Relaxed point defects in GaBeSiN3 (P21)

Each is one defect in a periodic cell, named by the atoms that it adds and removes. Nearby atoms may have rearranged, and its site needn't be the most stable one. Unless it was free, the lattice is the bulk crystal's, which may come from another functional.

N in place of one Be atom (Be15Ga16N49Si16, charge +1), loosely relaxed in r2SCAN:
96
Lattice="0 9.6959 0 -4.4638 4.8479 -7.7482 -7.4422 4.8479 7.7464" pbc="T T T"
Ga -4.438 7.291 -6.85
Ga -4.462 12.137 -6.865
N -4.474 9.218 -6.757
N -4.474 14.063 -6.761
N -5.932 6.617 -5.896
Si -5.94 9.73 -5.941
N -5.945 11.465 -5.897
Si -5.94 14.576 -5.941
N -2.955 4.147 -4.29
Be -5.952 7.265 -4.278
N -2.925 9.017 -4.282
N -5.976 9.107 -4.309
Be -5.947 12.106 -4.277
Si -2.981 12.078 -4.269
N -5.989 13.95 -4.311
Si -3.021 7.229 -4.22
Be -4.479 4.823 -3.48
Si -7.421 9.699 -3.492
Be -4.463 9.677 -3.473
N -7.468 11.476 -3.46
Si -7.445 14.53 -3.499
N -7.503 16.315 -3.475
N -4.514 6.689 -3.444
N -4.44 11.511 -3.448
N -1.484 4.147 -1.855
N -4.465 4.19 -1.862
N -4.474 9.044 -1.854
N -1.471 9.027 -1.891
N -7.434 9.059 -1.885
N -7.434 13.908 -1.889
Be -1.48 2.432 -1.811
Be -7.452 7.319 -1.832
Si -4.495 7.308 -1.809
Be -1.533 7.278 -1.818
Be -7.427 12.168 -1.811
Si -4.457 12.151 -1.823
N -5.962 6.811 -0.992
N -3.004 11.633 -0.988
N -5.93 11.65 -0.987
N -9.002 16.511 -1.028
Ga -2.968 4.886 -0.908
N -3.053 6.809 -0.94
Ga -8.912 9.742 -0.902
Ga -5.957 9.725 -0.895
Ga -2.964 9.706 -0.911
N -8.93 11.67 -0.911
Ga -8.917 14.577 -0.903
Ga -5.95 14.582 -0.917
Ga -2.936 2.456 0.864
Ga -8.949 7.327 0.878
Ga -5.928 7.313 0.878
Ga -2.987 7.304 0.914
Ga -5.871 12.184 0.86
N -2.936 4.381 0.968
N -5.963 9.249 1.003
N -2.938 9.231 0.97
N -8.86 9.278 0.989
Ga -8.918 12.166 0.989
N -8.868 14.083 0.979
N -5.957 14.089 0.972
Be -4.445 4.899 1.805
N -7.436 6.663 1.82
Be -10.419 9.722 1.836
Be -4.441 9.734 1.807
N -4.432 11.482 1.847
Be -10.416 14.569 1.82
Si -7.408 14.633 1.772
N -4.477 6.632 1.892
Si -7.404 9.68 1.871
N -10.411 11.461 1.908
N -10.419 16.31 1.859
N -7.297 11.5 2.049
N -7.206 12.019 3.445
Si -4.387 12.151 3.415
N -7.39 14.131 3.428
N -4.408 4.213 3.458
Be -7.454 7.226 3.487
Si -4.45 7.258 3.497
N -4.437 9.044 3.464
N -7.482 9.086 3.485
N -5.964 11.585 4.16
Be -5.917 4.882 4.273
N -5.899 6.7 4.332
Be -5.963 9.523 4.257
Si -8.992 9.642 4.295
Si -8.929 14.51 4.255
N -8.966 16.293 4.269
N -9.222 11.33 4.439
N -5.954 4.212 5.882
N -5.951 9.046 5.899
Si -6.009 12.189 5.924
Si -5.937 7.306 5.971
N -7.44 11.635 6.728
N -7.403 6.788 6.765
Ga -7.459 9.705 6.853
Ga -7.455 14.566 6.856

N in place of one Be atom (Be15Ga16N49Si16, charge +3), loosely relaxed in r2SCAN:
96
Lattice="0 9.6959 0 -4.4638 4.8479 -7.7482 -7.4422 4.8479 7.7464" pbc="T T T"
Ga -4.494 7.283 -6.898
Ga -4.439 12.083 -6.861
N -4.478 9.187 -6.764
N -4.265 14.108 -6.638
N -5.927 6.636 -5.881
Si -5.949 9.725 -5.932
N -5.93 11.472 -5.897
Si -5.939 14.62 -5.861
N -2.936 4.29 -4.461
Be -5.97 7.288 -4.254
N -2.934 8.972 -4.308
N -5.982 9.112 -4.296
Si -2.986 12.022 -4.296
Be -5.963 12.103 -4.27
N -5.979 13.964 -4.277
Si -2.978 7.214 -4.182
Si -7.454 9.695 -3.496
Be -4.484 9.655 -3.476
N -7.479 11.475 -3.477
N -4.43 11.552 -3.459
Si -7.462 14.549 -3.482
N -7.479 16.327 -3.471
Be -4.574 4.899 -3.434
N -4.45 6.679 -3.428
N -4.457 4.209 -1.888
N -1.52 4.198 -1.937
N -7.45 9.06 -1.87
N -4.464 9.055 -1.851
N -1.469 9.057 -1.881
N -7.443 13.904 -1.884
Be -1.515 2.455 -1.837
Be -7.435 7.313 -1.82
Si -4.475 7.321 -1.788
Be -1.489 7.319 -1.793
Be -7.425 12.168 -1.838
Si -4.464 12.168 -1.818
N -5.937 6.804 -0.995
N -3.002 6.817 -0.978
Ga -8.956 9.75 -0.968
N -8.976 11.655 -0.981
N -5.928 11.663 -1.004
N -3.004 11.667 -0.98
N -8.966 16.521 -0.968
Ga -2.98 4.893 -0.901
Ga -5.964 9.744 -0.912
Ga -2.961 9.745 -0.913
Ga -8.926 14.578 -0.91
Ga -5.961 14.574 -0.902
Ga -2.989 2.459 0.897
Ga -8.96 7.241 0.896
Ga -5.953 7.287 0.88
Ga -2.973 7.296 0.898
Ga -8.897 12.146 0.858
Ga -5.932 12.155 0.877
N -2.936 4.386 0.966
N -6.06 9.218 0.963
N -2.823 9.223 0.95
N -8.916 14.05 0.97
N -5.977 14.077 0.979
N -9.107 9.271 1.07
Be -4.467 4.894 1.811
N -7.454 6.625 1.841
N -10.393 9.724 1.843
Be -4.476 9.749 1.849
Be -10.419 14.527 1.796
Si -7.436 14.576 1.799
N -4.472 6.645 1.868
Si -7.419 9.775 1.863
N -10.418 11.251 1.891
N -7.447 11.484 1.854
N -4.472 11.467 1.877
N -10.428 16.272 1.863
N -7.466 9.106 3.441
N -7.464 13.96 3.43
N -4.431 4.203 3.458
Be -7.436 7.243 3.463
Si -4.463 7.267 3.478
N -4.43 9.054 3.455
Be -7.419 12.142 3.475
Si -4.462 12.119 3.486
Be -5.945 4.843 4.237
Si -8.922 14.511 4.238
N -5.931 6.691 4.29
Si -8.861 9.736 4.255
Be -5.924 9.699 4.274
N -8.945 11.479 4.283
N -5.928 11.532 4.297
N -8.982 16.312 4.254
N -5.963 4.192 5.864
Si -5.962 7.326 5.91
N -5.968 9.058 5.885
Si -5.96 12.155 5.924
N -7.424 6.803 6.742
Ga -7.465 9.713 6.84
N -7.427 11.657 6.761
Ga -7.418 14.593 6.793

N in place of one Be atom (Be15Ga16N49Si16, charge -1), loosely relaxed in r2SCAN:
96
Lattice="0 9.6959 0 -4.4638 4.8479 -7.7482 -7.4422 4.8479 7.7464" pbc="T T T"
Ga -4.43 7.289 -6.856
Ga -4.469 12.136 -6.863
N -4.487 9.217 -6.754
N -4.477 14.063 -6.768
N -5.928 6.612 -5.911
Si -5.954 9.724 -5.941
N -5.956 11.46 -5.897
Si -5.942 14.574 -5.948
N -2.969 4.19 -4.295
Be -5.991 7.249 -4.28
N -2.955 9.044 -4.273
N -5.994 9.103 -4.315
Be -5.967 12.1 -4.273
Si -3.003 12.123 -4.264
N -5.994 13.953 -4.316
Si -2.996 7.245 -4.216
Be -4.483 4.845 -3.487
N -4.511 6.696 -3.456
Si -7.459 9.666 -3.506
Be -4.475 9.676 -3.486
N -7.477 11.452 -3.469
N -4.463 11.529 -3.458
Si -7.462 14.552 -3.514
N -7.514 16.327 -3.521
N -4.476 4.195 -1.865
N -1.492 4.177 -1.865
Be -7.472 7.296 -1.868
Be -1.519 7.294 -1.859
N -7.447 9.042 -1.893
N -4.489 9.045 -1.86
N -1.499 9.049 -1.897
N -7.445 13.901 -1.903
Be -1.505 2.46 -1.822
Si -4.503 7.306 -1.824
Be -7.437 12.153 -1.823
Si -4.472 12.154 -1.829
N -5.966 6.794 -1.018
N -5.938 11.647 -1.015
N -3.019 11.643 -0.989
N -8.996 16.489 -0.999
Ga -2.977 4.89 -0.915
N -3.063 6.81 -0.95
Ga -8.93 9.718 -0.911
Ga -5.975 9.721 -0.898
Ga -2.977 9.712 -0.913
N -8.931 11.649 -0.9
Ga -8.919 14.556 -0.883
Ga -5.971 14.568 -0.907
Ga -2.947 2.45 0.873
Ga -8.959 7.333 0.873
Ga -5.934 7.292 0.857
Ga -2.999 7.29 0.908
Ga -5.887 12.16 0.858
N -2.948 4.377 0.964
N -5.952 9.204 0.98
N -2.931 9.212 0.96
N -8.874 9.27 0.982
Ga -8.866 12.145 1.035
N -8.88 14.073 0.996
N -5.991 14.084 0.98
Be -4.483 4.878 1.82
N -7.446 6.694 1.784
Be -10.417 9.739 1.831
Be -4.442 9.711 1.791
N -4.417 11.434 1.803
Be -10.42 14.571 1.832
Si -7.439 14.654 1.83
N -4.486 6.612 1.889
Si -7.394 9.665 1.859
N -10.412 11.476 1.905
N -10.429 16.323 1.871
N -7.262 11.409 1.969
N -6.624 12.138 3.216
N -4.426 9.018 3.448
Si -4.568 12.109 3.387
N -4.447 4.194 3.457
Be -7.477 7.206 3.485
Si -4.458 7.25 3.497
N -7.487 9.067 3.477
N -7.48 14.352 3.468
Si -8.946 14.578 4.249
Be -5.996 4.873 4.253
N -5.887 6.71 4.347
Be -5.948 9.564 4.293
Si -8.972 9.693 4.275
N -5.85 11.309 4.33
N -9.038 16.367 4.307
N -9.167 11.381 4.397
N -5.968 4.16 5.865
N -5.954 9.019 5.933
Si -6.005 12.12 5.919
Si -5.933 7.295 5.981
N -7.454 11.632 6.75
N -7.41 6.775 6.761
Ga -7.461 14.545 6.832
Ga -7.464 9.704 6.854

N in place of one Be atom (Be15Ga16N49Si16, charge -3), loosely relaxed in r2SCAN:
96
Lattice="0 9.6959 0 -4.4638 4.8479 -7.7482 -7.4422 4.8479 7.7464" pbc="T T T"
Ga -4.471 7.301 -6.877
Ga -4.456 12.132 -6.905
N -4.496 9.229 -6.777
N -4.505 14.058 -6.756
N -5.957 6.623 -5.911
Si -5.949 9.737 -5.948
N -5.95 11.475 -5.911
Si -5.956 14.585 -5.942
N -2.98 4.191 -4.294
Be -5.975 7.265 -4.27
N -2.95 9.046 -4.284
N -5.952 9.125 -4.317
Be -5.963 12.12 -4.274
Si -3.002 12.122 -4.266
N -5.99 13.969 -4.312
Si -2.989 7.247 -4.249
Be -4.48 4.855 -3.487
N -7.436 6.666 -3.497
N -4.497 6.709 -3.457
Si -7.414 9.692 -3.492
Be -4.459 9.683 -3.487
N -7.444 11.47 -3.464
Si -7.471 14.57 -3.506
N -4.456 11.542 -3.446
N -4.477 4.212 -1.864
N -1.493 4.182 -1.888
Be -1.491 7.294 -1.883
N -7.414 9.065 -1.878
N -4.482 9.056 -1.856
N -1.496 9.05 -1.902
N -7.456 13.922 -1.897
Be -1.502 2.462 -1.824
Be -7.449 7.318 -1.829
Si -4.49 7.315 -1.821
Be -7.452 12.169 -1.812
Si -4.478 12.17 -1.814
N -5.937 6.797 -0.996
N -3.042 6.818 -0.956
N -8.959 11.638 -0.985
N -5.923 11.679 -0.994
N -3.027 11.659 -0.966
N -8.961 16.56 -0.967
Ga -2.966 4.894 -0.92
Ga -8.91 9.721 -0.865
Ga -2.969 9.728 -0.918
Ga -5.963 9.758 -0.867
Ga -8.963 14.632 -0.94
Ga -5.98 14.566 -0.888
Ga -3.018 2.452 0.923
Ga -8.96 7.311 0.88
Ga -5.942 7.298 0.881
Ga -2.999 7.311 0.904
Ga -8.943 12.174 0.902
N -2.939 4.382 0.956
N -8.938 9.209 0.995
N -5.966 9.201 0.994
N -2.947 9.236 0.96
Ga -5.975 12.159 0.955
N -8.907 14.106 0.958
N -5.983 14.089 0.994
N -7.473 11.387 1.612
Be -4.46 4.885 1.832
N -7.446 6.67 1.802
Be -10.428 9.732 1.812
Si -7.458 9.742 1.801
Be -4.486 9.723 1.832
Be -10.42 14.579 1.811
Si -7.452 14.625 1.819
N -4.47 6.606 1.874
N -10.454 11.484 1.872
N -4.483 11.461 1.901
N -10.448 16.316 1.878
N -4.348 4.255 3.443
N -4.375 8.957 3.422
N -7.51 9.072 3.429
N -7.479 14.259 3.448
Be -7.47 7.231 3.451
Si -4.438 7.222 3.489
Si -4.572 12.113 3.533
N -6.247 12.277 4.035
Si -8.963 9.701 4.247
Si -8.928 14.558 4.235
Be -5.968 4.806 4.27
N -5.908 6.705 4.301
Be -5.972 9.43 4.274
N -9.028 16.353 4.296
N -9.172 11.383 4.374
N -5.53 10.929 4.552
Si -5.982 12.166 5.773
N -5.943 4.251 5.954
Si -5.96 7.243 5.953
N -5.975 8.939 5.962
N -7.426 11.645 6.707
N -7.452 6.762 6.75
Ga -7.448 9.725 6.814
Ga -7.461 14.54 6.85

N in place of one Be atom (Be15Ga16N49Si16, charge -5), loosely relaxed in r2SCAN:
96
Lattice="0 9.6959 0 -4.4638 4.8479 -7.7482 -7.4422 4.8479 7.7464" pbc="T T T"
Ga -4.166 7.298 -6.935
N -4.693 14.007 -6.943
N -4.523 9.296 -6.767
Ga -4.449 12.183 -6.85
N -5.872 6.654 -5.951
Si -5.959 9.748 -5.971
Si -5.929 14.616 -5.996
N -5.971 11.484 -5.915
N -2.997 5.177 -4.774
N -6.012 9.085 -4.359
N -5.979 13.944 -4.361
Be -5.909 7.279 -4.319
N -2.93 9.016 -4.303
Be -5.956 12.06 -4.308
Si -3.013 11.809 -4.199
Si -2.971 7.216 -4.143
Be -4.27 4.735 -3.721
Be -4.529 9.59 -3.457
Si -7.43 9.687 -3.535
N -4.558 11.29 -3.471
N -7.466 11.465 -3.534
Si -7.413 14.537 -3.523
N -7.476 16.317 -3.507
N -3.102 3.531 -3.4
N -4.515 6.837 -3.377
Si -4.303 12.297 -2.001
Be -1.503 2.494 -1.902
N -1.441 4.277 -1.858
N -1.499 9.018 -1.897
N -7.386 9.055 -1.947
Be -7.382 12.156 -1.863
N -7.425 13.918 -1.915
Be -7.432 7.329 -1.836
Si -4.501 7.335 -1.763
Be -1.451 7.311 -1.8
N -4.474 9.058 -1.8
N -4.535 4.295 -1.717
N -8.855 11.621 -1.125
N -5.869 11.708 -1.057
Ga -8.89 9.727 -0.959
N -2.964 11.675 -1.006
N -8.952 16.5 -1.014
Ga -2.958 4.905 -0.91
N -5.977 6.841 -0.949
N -3.028 6.837 -0.941
Ga -5.952 9.805 -0.899
Ga -2.956 9.763 -0.913
Ga -8.92 14.569 -0.922
Ga -6.002 14.608 -0.848
N -8.69 9.142 0.778
Ga -9.204 12.154 0.817
Ga -5.988 12.155 0.835
Ga -2.929 2.468 0.863
Ga -8.939 7.315 0.901
Ga -5.971 7.377 0.912
Ga -2.988 7.365 0.908
N -8.832 14.164 0.944
N -2.965 4.401 0.974
N -5.932 9.292 1.013
N -3.007 9.29 0.979
N -5.967 14.086 1.015
Be -4.469 4.891 1.791
Si -7.485 9.76 1.774
Be -4.469 9.773 1.798
N -7.506 11.499 1.793
N -4.47 11.52 1.847
Be -10.417 14.528 1.763
Si -7.42 14.596 1.811
N -7.418 6.634 1.868
N -4.484 6.648 1.867
N -10.427 16.307 1.866
N -10.408 11.212 2.139
N -7.556 9.098 3.408
Be -7.49 12.087 3.445
N -7.434 13.914 3.418
N -4.431 4.204 3.451
Be -7.47 7.255 3.47
Si -4.471 7.271 3.48
N -4.427 9.052 3.458
Si -4.464 12.112 3.459
Si -9.178 9.647 4.164
Si -8.902 14.428 4.234
N -8.915 16.147 4.226
Be -5.95 4.843 4.252
N -5.919 6.697 4.287
Be -6.019 9.671 4.253
N -5.918 11.525 4.274
N -8.903 11.55 4.378
N -5.946 4.194 5.845
N -5.949 9.051 5.861
Si -5.95 12.157 5.913
Si -5.945 7.308 5.973
N -7.481 6.767 6.604
N -7.372 11.656 6.762
Ga -7.461 14.58 6.805
Ga -7.434 9.734 6.855

N in place of one Be atom (Be15Ga16N49Si16, charge +2, atomic moments summing to 0.8 μB), loosely relaxed in r2SCAN:
96
Lattice="0 9.6959 0 -4.4638 4.8479 -7.7482 -7.4422 4.8479 7.7464" pbc="T T T"
Ga -4.469 7.21 -6.873
Ga -4.502 12.123 -6.886
N -4.701 14.002 -6.886
N -4.477 9.148 -6.747
N -5.949 6.61 -5.886
Si -5.957 9.704 -5.935
N -5.959 11.438 -5.899
Si -6.024 14.574 -5.943
N -2.818 4.311 -4.45
Be -5.974 7.27 -4.273
N -2.938 8.984 -4.326
N -5.993 9.1 -4.295
Be -5.964 12.102 -4.288
Si -2.972 12.068 -4.316
N -5.996 13.96 -4.312
Si -2.951 7.222 -4.185
Be -4.585 4.907 -3.467
Si -7.456 9.693 -3.486
Be -4.483 9.656 -3.495
N -7.478 11.473 -3.469
N -4.42 11.57 -3.477
Si -7.458 14.542 -3.49
N -7.478 16.324 -3.466
N -4.438 6.679 -3.444
N -4.453 4.215 -1.909
N -1.499 4.192 -1.913
N -7.459 9.065 -1.858
N -4.483 9.055 -1.877
N -1.512 9.051 -1.919
N -7.435 13.907 -1.884
Be -1.504 2.453 -1.833
Be -7.438 7.317 -1.818
Si -4.475 7.322 -1.804
Be -1.482 7.316 -1.8
Be -7.423 12.167 -1.834
Si -4.456 12.172 -1.833
N -5.934 6.808 -0.999
N -3.009 6.818 -0.98
N -8.965 11.656 -0.964
N -5.918 11.667 -1.007
N -3.004 11.661 -0.989
N -8.96 16.532 -0.958
Ga -2.974 4.893 -0.908
Ga -8.966 9.749 -0.929
Ga -5.963 9.745 -0.909
Ga -2.987 9.73 -0.914
Ga -8.916 14.589 -0.903
Ga -5.952 14.578 -0.908
Ga -2.988 2.455 0.889
Ga -8.962 7.279 0.906
Ga -5.948 7.293 0.882
Ga -2.997 7.292 0.903
Ga -8.873 12.165 0.877
Ga -5.917 12.17 0.876
N -2.948 4.376 0.959
N -6.025 9.224 0.969
N -3.013 9.23 0.965
N -8.907 14.07 0.976
N -5.975 14.088 0.975
N -8.984 9.308 1.128
Be -4.468 4.89 1.819
N -7.452 6.639 1.845
Be -4.48 9.737 1.822
Be -10.434 14.543 1.791
Si -7.43 14.591 1.804
N -10.455 16.314 1.84
N -4.485 6.63 1.884
N -10.146 9.778 1.941
Si -7.363 9.786 1.881
N -10.329 11.255 1.925
N -7.412 11.5 1.868
N -4.471 11.477 1.882
N -7.462 13.97 3.433
N -4.433 4.203 3.47
Be -7.424 7.25 3.473
Si -4.464 7.264 3.49
N -4.435 9.049 3.469
N -7.415 9.12 3.466
Si -4.459 12.12 3.49
Be -7.403 12.151 3.486
Si -8.937 14.521 4.225
N -8.98 16.321 4.242
Be -5.946 4.842 4.264
N -5.926 6.685 4.306
Si -8.819 9.737 4.285
Be -5.906 9.694 4.293
N -8.924 11.483 4.296
N -5.914 11.537 4.309
N -5.976 4.19 5.894
Si -5.957 7.317 5.93
N -5.95 9.049 5.902
Si -5.967 12.15 5.938
N -7.419 6.792 6.742
N -7.428 11.617 6.744
Ga -7.484 14.566 6.8
Ga -7.448 9.689 6.867

N in place of one Be atom (Be15Ga16N49Si16, charge -2, atomic moments summing to 0.8 μB), loosely relaxed in r2SCAN:
96
Lattice="0 9.6959 0 -4.4638 4.8479 -7.7482 -7.4422 4.8479 7.7464" pbc="T T T"
Ga -4.463 7.298 -6.868
Ga -4.463 12.137 -6.885
N -4.495 9.226 -6.774
N -4.501 14.062 -6.762
N -5.957 6.621 -5.911
Si -5.951 9.732 -5.948
N -5.955 11.469 -5.907
Si -5.956 14.582 -5.946
N -2.97 4.191 -4.294
Be -5.97 7.26 -4.275
N -2.95 9.044 -4.283
N -5.963 9.118 -4.316
Be -5.959 12.112 -4.276
Si -2.998 12.121 -4.266
N -5.987 13.962 -4.316
Si -2.987 7.246 -4.244
Be -4.474 4.851 -3.487
N -7.46 6.646 -3.501
N -4.496 6.702 -3.457
Si -7.416 9.69 -3.488
Be -4.459 9.681 -3.488
N -7.453 11.465 -3.466
N -4.454 11.538 -3.452
Si -7.454 14.55 -3.508
N -4.476 4.207 -1.865
N -1.489 4.182 -1.883
Be -1.51 7.297 -1.873
N -7.421 9.057 -1.879
N -4.482 9.051 -1.86
N -1.495 9.051 -1.901
N -7.448 13.916 -1.896
Be -1.5 2.462 -1.825
Be -7.454 7.312 -1.83
Si -4.494 7.312 -1.823
Be -7.447 12.163 -1.814
Si -4.477 12.165 -1.821
N -5.947 6.797 -1
N -3.05 6.815 -0.954
N -8.956 11.644 -0.973
N -5.927 11.668 -1.004
N -3.025 11.653 -0.976
N -8.979 16.534 -0.975
Ga -2.968 4.892 -0.919
Ga -8.907 9.727 -0.87
Ga -5.961 9.745 -0.874
Ga -2.972 9.722 -0.918
Ga -8.946 14.601 -0.913
Ga -5.971 14.567 -0.89
Ga -3.002 2.451 0.899
Ga -8.961 7.31 0.884
Ga -5.944 7.298 0.879
Ga -3.002 7.306 0.904
Ga -8.933 12.165 0.923
Ga -5.979 12.159 0.916
N -2.945 4.379 0.96
N -8.924 9.213 0.989
N -5.963 9.204 0.991
N -2.949 9.231 0.961
N -8.904 14.099 0.966
N -5.984 14.089 0.992
N -7.452 11.404 1.672
Be -4.467 4.883 1.824
N -7.447 6.67 1.804
Be -10.425 9.732 1.815
Si -7.447 9.742 1.804
Be -4.48 9.718 1.82
Be -10.422 14.577 1.816
Si -7.45 14.625 1.821
N -4.476 6.607 1.881
N -10.447 11.479 1.879
N -4.484 11.461 1.871
N -10.447 16.316 1.877
N -4.393 8.976 3.439
N -7.489 9.089 3.439
N -7.478 14.246 3.448
N -4.368 4.232 3.458
Be -7.471 7.238 3.456
Si -4.443 7.227 3.49
Si -4.513 12.126 3.463
N -6.257 12.272 4.015
Si -8.931 14.558 4.235
Be -5.984 4.847 4.269
N -5.91 6.707 4.307
Be -5.946 9.445 4.274
Si -8.96 9.701 4.253
N -9.021 16.353 4.292
N -9.159 11.388 4.377
N -5.615 11.049 4.509
N -5.941 4.234 5.935
N -5.963 8.968 5.94
Si -6.009 12.17 5.861
Si -5.954 7.261 5.955
N -7.448 11.643 6.721
N -7.439 6.773 6.752
Ga -7.45 9.717 6.824
Ga -7.464 14.551 6.847

N in place of one Be atom (Be15Ga16N49Si16, charge -4, atomic moments summing to 0.6 μB), loosely relaxed in r2SCAN:
96
Lattice="0 9.6959 0 -4.4638 4.8479 -7.7482 -7.4422 4.8479 7.7464" pbc="T T T"
Ga -4.319 7.303 -6.954
N -4.705 14.011 -6.936
N -4.491 9.255 -6.757
Ga -4.443 12.184 -6.838
Si -5.944 9.732 -5.956
Si -5.97 14.593 -6.01
N -5.901 6.636 -5.946
N -5.956 11.465 -5.902
N -2.93 5.421 -4.987
N -5.967 13.952 -4.376
Be -5.922 7.267 -4.307
N -2.952 9.044 -4.266
N -5.987 9.085 -4.339
Be -5.939 12.077 -4.292
Si -2.957 7.224 -4.16
Si -3.011 11.936 -4.167
Be -4.222 4.9 -3.975
N -3.051 3.766 -3.628
Be -4.497 9.636 -3.451
Si -7.425 9.676 -3.532
N -7.467 11.457 -3.511
Si -7.403 14.525 -3.523
N -7.471 16.305 -3.496
N -4.496 6.766 -3.402
N -4.529 11.377 -3.416
Be -1.507 2.501 -1.894
N -1.43 4.262 -1.894
N -7.397 9.026 -1.95
N -1.499 9.017 -1.894
Be -7.411 12.135 -1.851
N -7.425 13.898 -1.909
Be -7.435 7.304 -1.831
Si -4.493 7.3 -1.782
Be -1.448 7.309 -1.801
N -4.482 9.03 -1.82
Si -4.451 12.183 -1.835
N -4.523 4.158 -1.613
N -8.877 11.61 -1.087
N -5.964 6.809 -0.958
N -3.026 6.805 -0.952
Ga -8.895 9.703 -0.967
N -5.941 11.628 -0.997
N -2.995 11.639 -0.997
N -8.956 16.492 -0.995
Ga -2.947 4.86 -0.942
Ga -5.97 9.721 -0.883
Ga -2.965 9.724 -0.914
Ga -8.925 14.57 -0.922
Ga -5.991 14.578 -0.849
N -8.672 9.147 0.774
Ga -9.037 12.162 0.796
Ga -2.953 2.468 0.868
Ga -8.95 7.323 0.918
Ga -5.97 7.331 0.917
Ga -2.987 7.321 0.905
Ga -5.978 12.145 0.876
N -2.942 4.392 0.976
N -5.921 9.251 1.013
N -3.024 9.255 0.968
N -8.873 14.116 0.961
N -5.989 14.072 1.03
Be -4.466 4.879 1.801
Si -7.456 9.737 1.773
Be -4.467 9.743 1.802
N -7.481 11.477 1.821
Be -10.429 14.565 1.815
Si -7.442 14.583 1.827
N -7.436 6.616 1.871
N -4.483 6.627 1.882
N -4.467 11.499 1.861
N -10.433 16.316 1.901
N -10.383 11.533 1.977
N -7.531 9.105 3.4
N -7.459 13.929 3.438
N -4.425 4.192 3.453
Be -7.476 7.262 3.479
Si -4.472 7.26 3.493
N -4.415 9.039 3.46
Be -7.477 12.101 3.468
Si -4.46 12.102 3.474
Si -9.131 9.724 4.081
Be -6.005 9.671 4.246
Be -5.957 4.838 4.262
N -5.923 6.692 4.306
N -5.917 11.521 4.28
Si -8.93 14.472 4.252
N -8.935 16.205 4.262
N -8.892 11.56 4.373
N -5.952 4.182 5.85
N -5.947 9.054 5.851
Si -5.951 12.144 5.919
Si -5.954 7.315 5.987
N -7.48 6.761 6.644
Ga -7.437 9.731 6.841
N -7.376 11.651 6.772
Ga -7.462 14.561 6.807

N in place of one Ga atom (Be16Ga15N49Si16, charge +2), loosely relaxed in r2SCAN:
96
Lattice="0 9.6959 0 -4.4638 4.8479 -7.7482 -7.4422 4.8479 7.7464" pbc="T T T"
Ga -4.441 12.094 -6.894
N -4.443 14.022 -6.786
N -4.514 8.828 -6.651
N -4.486 7.373 -6.495
N -5.651 6.756 -6.057
Si -5.846 14.564 -5.965
Si -6.009 9.647 -5.891
N -5.901 11.374 -5.923
N -2.956 4.189 -4.307
N -5.994 9.087 -4.258
N -2.944 9.062 -4.255
Be -5.931 12.061 -4.278
Si -2.98 12.085 -4.263
N -5.946 13.997 -4.336
Si -3.041 7.317 -4.201
Be -5.951 7.339 -4.09
Be -4.463 4.825 -3.466
N -7.445 6.632 -3.511
Si -7.47 9.698 -3.466
N -7.465 11.474 -3.483
Si -7.428 14.538 -3.515
N -4.468 6.701 -3.417
Be -4.466 9.71 -3.44
N -4.442 11.531 -3.441
N -4.469 4.205 -1.858
N -1.505 4.201 -1.895
N -1.462 9.028 -1.881
N -7.439 9.054 -1.869
N -7.42 13.907 -1.906
Be -1.494 2.459 -1.809
Be -7.437 7.319 -1.799
Si -4.475 7.325 -1.765
Be -1.493 7.292 -1.815
N -4.469 9.055 -1.835
Be -7.427 12.165 -1.826
Si -4.473 12.165 -1.809
N -5.937 6.806 -0.98
N -3 6.818 -0.964
N -8.971 11.638 -0.987
N -3.002 11.647 -0.992
N -5.932 11.658 -0.994
N -8.959 16.501 -0.986
Ga -2.978 4.892 -0.906
Ga -8.939 9.709 -0.905
Ga -5.966 9.739 -0.882
Ga -2.95 9.726 -0.917
Ga -8.907 14.577 -0.922
Ga -5.961 14.573 -0.89
Ga -2.961 2.465 0.842
Ga -8.996 12.172 0.846
Ga -8.941 7.291 0.895
Ga -5.947 7.31 0.901
Ga -2.951 7.31 0.917
Ga -5.959 12.147 0.889
N -2.959 4.365 0.968
N -8.936 9.247 0.985
N -5.979 9.243 0.997
N -2.87 9.288 0.982
N -8.901 14.079 0.965
N -5.974 14.074 0.989
Be -4.482 4.89 1.82
N -7.441 6.624 1.847
Be -10.458 9.637 1.785
Si -7.452 9.741 1.807
Be -4.456 9.746 1.824
N -7.504 11.483 1.828
N -10.737 11.658 1.773
Si -7.432 14.583 1.806
N -4.453 6.643 1.872
N -4.427 11.489 1.861
Be -10.338 14.527 1.861
N -10.436 16.263 1.872
N -7.475 9.112 3.436
Be -7.458 12.122 3.444
N -7.471 13.951 3.433
N -4.43 4.202 3.469
Be -7.439 7.258 3.467
Si -4.458 7.269 3.484
N -4.415 9.051 3.457
Si -4.458 12.12 3.476
Si -8.944 9.669 4.23
N -9.025 11.455 4.192
Be -5.955 4.824 4.268
N -5.92 6.675 4.289
Be -5.953 9.686 4.252
N -5.924 11.525 4.276
Si -8.906 14.534 4.268
N -8.964 16.309 4.268
N -5.97 4.169 5.89
Si -5.956 7.293 5.92
N -5.939 9.028 5.885
Si -5.962 12.128 5.919
N -7.433 6.789 6.712
N -7.421 11.549 6.749
Ga -7.445 9.597 6.832
Ga -7.435 14.595 6.849
